Relaxed crystal structures

CaDyReH6 (F-43m), relaxed in r2SCAN:
{"group": "F-43m", "cell": {"a": 7.151}, "sites": [["Ca", "4a", 0, 0, 0], ["Dy", "4b", 0.5, 0.5, 0.5], ["Re", "4c", 0.25, 0.25, 0.25], ["H", "24g", 0.0032, 0.25, 0.25]]}

CaPdH2 (P4/mmm), relaxed in r2SCAN:
{"group": "P4/mmm", "cell": {"a": 3.694, "c": 3.518}, "sites": [["Ca", "1d", 0.5, 0.5, 0.5], ["Pd", "1a", 0, 0, 0], ["H", "2f", 0, 0.5, 0]]}

CaScReH6 (F-43m), relaxed in r2SCAN:
{"group": "F-43m", "cell": {"a": 6.956}, "sites": [["Ca", "4a", 0, 0, 0], ["Sc", "4b", 0.5, 0.5, 0.5], ["Re", "4c", 0.25, 0.25, 0.25], ["H", "24g", -0.0023, 0.25, 0.25]]}

CaScTcH6 (F-43m), relaxed in r2SCAN:
{"group": "F-43m", "cell": {"a": 6.921}, "sites": [["Ca", "4a", 0, 0, 0], ["Sc", "4b", 0.5, 0.5, 0.5], ["Tc", "4c", 0.25, 0.25, 0.25], ["H", "24g", -0.0029, 0.25, 0.25]]}

CaHfMoH6 (F-43m), relaxed in r2SCAN:
{"group": "F-43m", "cell": {"a": 6.917}, "sites": [["Ca", "4a", 0, 0, 0], ["Hf", "4b", 0.5, 0.5, 0.5], ["Mo", "4c", 0.25, 0.25, 0.25], ["H", "24g", -0.0123, 0.25, 0.25]]}

CaZrMoH6 (F-43m), relaxed in r2SCAN:
{"group": "F-43m", "cell": {"a": 6.969}, "sites": [["Ca", "4a", 0, 0, 0], ["Zr", "4b", 0.5, 0.5, 0.5], ["Mo", "4c", 0.25, 0.25, 0.25], ["H", "24g", -0.0109, 0.25, 0.25]]}

CaPd3H2 (P4/mmm), relaxed in r2SCAN:
{"group": "P4/mmm", "cell": {"a": 4.012, "c": 4.533}, "sites": [["Ca", "1a", 0, 0, 0], ["Pd", "1c", 0.5, 0.5, 0], ["Pd", "2e", 0, 0.5, 0.5], ["H", "1d", 0.5, 0.5, 0.5], ["H", "1b", 0, 0, 0.5]]}
